Relaxed crystal structures

Ti3TaC2N2 (R-3m), relaxed in r2SCAN:
{"group": "R-3m", "cell": {"a": 3.057, "c": 29.889}, "sites": [["Ti", "3a", 0, 0, 0], ["Ti", "6c", 0, 0, 0.2513], ["Ta", "3b", 0, 0, 0.5], ["C", "6c", 0, 0, 0.1227], ["N", "6c", 0, 0, 0.3734]]}

Zr3TaC2N2 (R-3m), relaxed in r2SCAN:
{"group": "R-3m", "cell": {"a": 3.241, "c": 31.767}, "sites": [["Zr", "3a", 0, 0, 0], ["Zr", "6c", 0, 0, 0.2482], ["Ta", "3b", 0, 0, 0.5], ["C", "6c", 0, 0, 0.1271], ["N", "6c", 0, 0, 0.3746]]}

HfTa3C4 (R-3m), relaxed in r2SCAN:
{"group": "R-3m", "cell": {"a": 3.183, "c": 31.199}, "sites": [["Hf", "3a", 0, 0, 0], ["Ta", "3b", 0, 0, 0.5], ["Ta", "6c", 0, 0, 0.2485], ["C", "6c", 0, 0, 0.1257], ["C", "6c", 0, 0, 0.3772]]}
